Relaxed structures: In0.3125Ga0.6875As/Al0.25Ga0.75As on In0.125Ga0.875As(001)

Each layer is strained to the substrate's lattice, and an alloy is one quasirandom cell.

Bulk In0.3125Ga0.6875As, strained in its (001) plane (16 As, 11 Ga and 5 In atoms), relaxed in r2SCAN+rVV10:
32
Lattice="8.0681 0 0 0 8.0681 0 0 0 11.7378" pbc="T T T"
In 0.01 4.07 0.73
Ga 4.031 4.08 0.735
In 0.012 8.026 0.732
In 4.025 8.038 0.734
As 5.962 4.144 2.218
As 2.108 4.034 2.292
As 6.054 7.963 2.313
As 2.018 0.005 2.386
In 6.039 2.042 3.742
Ga 2.033 6.034 3.746
Ga 6.036 6.031 3.74
Ga 2.034 2.037 3.761
As 8.053 6.032 5.14
As 0.087 2.027 5.248
As 4.049 6.047 5.161
As 3.949 2.018 5.269
Ga 4.036 4.066 6.602
Ga 8.065 4.062 6.603
Ga 4.035 8.033 6.602
Ga 8.065 8.031 6.603
As 6.033 0 8.042
As 6.047 4.033 8.021
As 2.019 4.133 7.96
As 2.03 7.966 7.982
Ga 2.035 6.033 9.449
In 2.039 2.03 9.464
Ga 6.027 2.033 9.466
Ga 6.031 6.035 9.454
As 0.014 6.049 10.797
As 7.972 2.013 10.913
As 4.017 5.967 10.892
As 4.125 2.116 11.011

Bulk Al0.25Ga0.75As, strained in its (001) plane (4 Al, 16 As and 12 Ga atoms), relaxed in r2SCAN+rVV10:
32
Lattice="8.0681 0 0 0 8.0681 0 0 0 11.2186" pbc="T T T"
Al 0 0.001 0.701
Ga 4.036 0 0.702
Ga 4.035 4.034 0.7
Ga 8.067 4.034 0.699
As 2.016 0 2.104
As 2.017 4.034 2.106
As 6.051 4.035 2.105
As 6.053 8.067 2.104
Al 2.018 2.016 3.503
Ga 6.049 2.017 3.509
Al 2.019 6.052 3.503
Ga 6.049 6.051 3.509
As 0.001 2.017 4.907
As 4.032 2.018 4.909
As 4.033 6.05 4.907
As 0.001 6.051 4.906
Ga 4.037 4.036 6.311
Ga 8.065 4.036 6.312
Ga 4.037 8.066 6.311
Ga 8.065 8.066 6.311
As 2.017 0.001 7.714
As 6.051 0 7.716
As 2.018 4.033 7.712
As 6.05 4.034 7.714
Al 2.016 2.019 9.115
Ga 6.051 2.018 9.116
Ga 2.017 6.049 9.112
Ga 6.052 6.049 9.114
As 0 2.016 10.517
As 4.034 2.017 10.515
As 4.035 6.051 10.516
As 8.067 6.053 10.517

A superlattice of the two layers (7 Al, 48 As, 32 Ga and 9 In atoms), relaxed in r2SCAN:
96
Lattice="8.0681 0 0 0 8.0681 0 0 0 34.4346" pbc="T T T"
In 0.029 4.048 0.792
Ga 4.007 4.055 0.801
In 0.034 8.051 0.785
In 4.003 8.056 0.793
As 5.961 4.121 2.25
As 6.056 7.979 2.338
As 2.105 4.03 2.368
As 2.016 0.007 2.458
Ga 2.035 2.035 3.825
In 6.04 2.038 3.789
Ga 2.031 6.034 3.802
Ga 6.036 6.03 3.754
As 4.058 6.046 5.193
As 8.043 6.031 5.173
As 0.083 2.027 5.294
As 3.955 2.017 5.315
Ga 4.04 4.068 6.636
Ga 8.063 4.065 6.636
Ga 4.039 8.03 6.634
Ga 8.063 8.029 6.634
As 2.019 4.134 7.986
As 2.029 7.966 8.005
As 6.036 0.001 8.069
As 6.049 4.035 8.05
In 2.039 2.029 9.488
Ga 6.031 2.034 9.484
Ga 2.036 6.036 9.467
Ga 6.036 6.039 9.473
As 0.015 6.05 10.812
As 7.97 2.011 10.935
As 4.021 5.971 10.899
As 4.131 2.113 11.024
In 0.01 4.074 12.479
Ga 4.037 4.084 12.468
In 0.011 8.022 12.486
In 4.033 8.035 12.48
As 2.118 4.04 14.014
As 5.959 4.158 13.96
As 2.025 0.006 14.12
As 6.054 7.95 14.068
Ga 2.045 2.047 15.474
In 6.039 2.048 15.46
Ga 2.04 6.031 15.47
Ga 6.033 6.024 15.511
As 0.097 2.039 16.944
As 0.012 6.027 16.876
As 4.025 6.043 16.918
As 3.95 2.024 16.984
Ga 0.023 4.049 18.326
Ga 4.012 4.048 18.346
Al 0.024 8.054 18.285
Ga 4.015 8.053 18.33
As 6.056 4.034 19.707
As 2.004 8.049 19.733
As 6.064 8.067 19.686
As 2.013 4.051 19.757
Al 2.015 2.011 21.11
Ga 6.053 2.013 21.104
Al 2.015 6.056 21.142
Ga 6.053 6.055 21.105
As 4.035 2.015 22.502
As 8.067 2.015 22.505
As 4.043 6.052 22.511
As 8.059 6.052 22.515
Ga 4.04 0 23.907
Ga 8.061 0 23.907
Ga 4.04 4.033 23.906
Ga 8.061 4.033 23.906
As 2.015 0.002 25.297
As 6.052 0.001 25.303
As 2.015 4.032 25.3
As 6.052 4.032 25.306
Al 2.01 2.015 26.696
Ga 6.053 2.014 26.696
Ga 2.012 6.053 26.692
Ga 6.054 6.052 26.695
As 4.034 2.012 28.076
As 8.063 2.004 28.098
As 4.035 6.054 28.082
As 8.065 6.063 28.103
Ga 4.037 0.002 29.481
Al 8.063 0.003 29.523
Ga 4.037 4.03 29.464
Ga 8.062 4.031 29.477
As 2.038 0.009 30.896
As 6.025 0 30.914
As 2.022 4.025 30.854
As 6.043 4.032 30.873
Al 2.035 6.032 32.244
Al 2.038 2.037 32.28
Ga 6.021 2.036 32.301
Ga 6.02 6.031 32.294
As 0.006 2.019 33.623
As 0.02 6.047 33.591
As 4.019 2.115 33.731
As 4 5.958 33.696
